Relaxed structures: P63/mmc Ti2AlC(0001) on Pnma MoO3(100)

9 cells of Ti2AlC(0001) on 5 of MoO3(100), with [1-100] along [011]; the film is strained by +3.0% and −3.8% in the plane and +0.4% along its normal. The learned potential PET-MAD placed the film on the substrate, for up to three pairs of terminations. DFT then relaxed up to 6 Å on each side of the interface, with the rest of the substrate held and the rest of the film rigid, and the same atoms of each slab alone.

The strained slab of P63/mmc Ti2AlC(0001) alone (18 Al, 18 C and 36 Ti atoms), relaxed in r2SCAN+rVV10:
72
Lattice="3.6869 3.9015 0 -11.0606 7.8029 0 0 0 25.6" pbc="T T F"
Ti -1.196 1.549 7.113
Ti 1.671 2.416 7.113
Ti -3.244 3.717 7.113
Ti -0.377 4.584 7.113
Ti -5.293 5.884 7.113
Ti -2.425 6.751 7.113
Ti -7.341 8.052 7.113
Ti -4.473 8.919 7.113
Ti -6.521 11.086 7.113
C 0.455 1.113 8.241
C -1.593 3.281 8.241
C 1.275 4.148 8.24
C -3.641 5.448 8.241
C -0.774 6.315 8.241
C -8.557 6.749 8.241
C -5.689 7.616 8.241
C -2.822 8.483 8.241
C -7.738 9.783 8.24
Ti 0.054 2.843 9.414
Ti 2.922 3.71 9.414
Ti -4.861 4.144 9.414
Ti -1.994 5.011 9.414
Ti 0.874 5.878 9.414
Ti -6.91 6.311 9.414
Ti -4.042 7.178 9.414
Ti -8.958 8.479 9.414
Ti -6.09 9.346 9.414
Al -1.113 1.534 11.683
Al 1.754 2.401 11.683
Al -3.162 3.701 11.683
Al -0.294 4.568 11.683
Al -5.21 5.869 11.683
Al -2.342 6.736 11.683
Al -10.126 7.169 11.683
Al -7.258 8.036 11.683
Al -4.391 8.903 11.683
Ti -2.774 1.97 13.939
Ti 0.093 2.837 13.939
Ti 2.961 3.704 13.939
Ti -4.823 4.138 13.939
Ti -1.955 5.005 13.939
Ti -6.871 6.305 13.939
Ti -4.003 7.172 13.939
Ti -8.919 8.473 13.939
Ti -6.052 9.34 13.939
C 0.492 1.104 15.09
C -1.556 3.272 15.09
C 1.312 4.139 15.09
C -6.472 4.572 15.09
C -3.604 5.439 15.09
C -0.737 6.306 15.09
C -8.52 6.74 15.09
C -5.652 7.607 15.09
C -7.701 9.774 15.09
Ti -1.156 1.54 16.251
Ti 1.711 2.407 16.251
Ti -3.205 3.708 16.251
Ti -0.337 4.575 16.251
Ti -5.253 5.875 16.251
Ti -2.385 6.742 16.251
Ti -10.169 7.176 16.251
Ti -7.301 8.043 16.251
Ti -4.434 8.91 16.251
Al 0.03 2.845 18.491
Al 2.897 3.712 18.491
Al -4.886 4.146 18.491
Al -2.018 5.012 18.491
Al 0.849 5.879 18.491
Al -6.934 6.313 18.491
Al -4.067 7.18 18.491
Al -8.982 8.48 18.491
Al -6.115 9.347 18.491
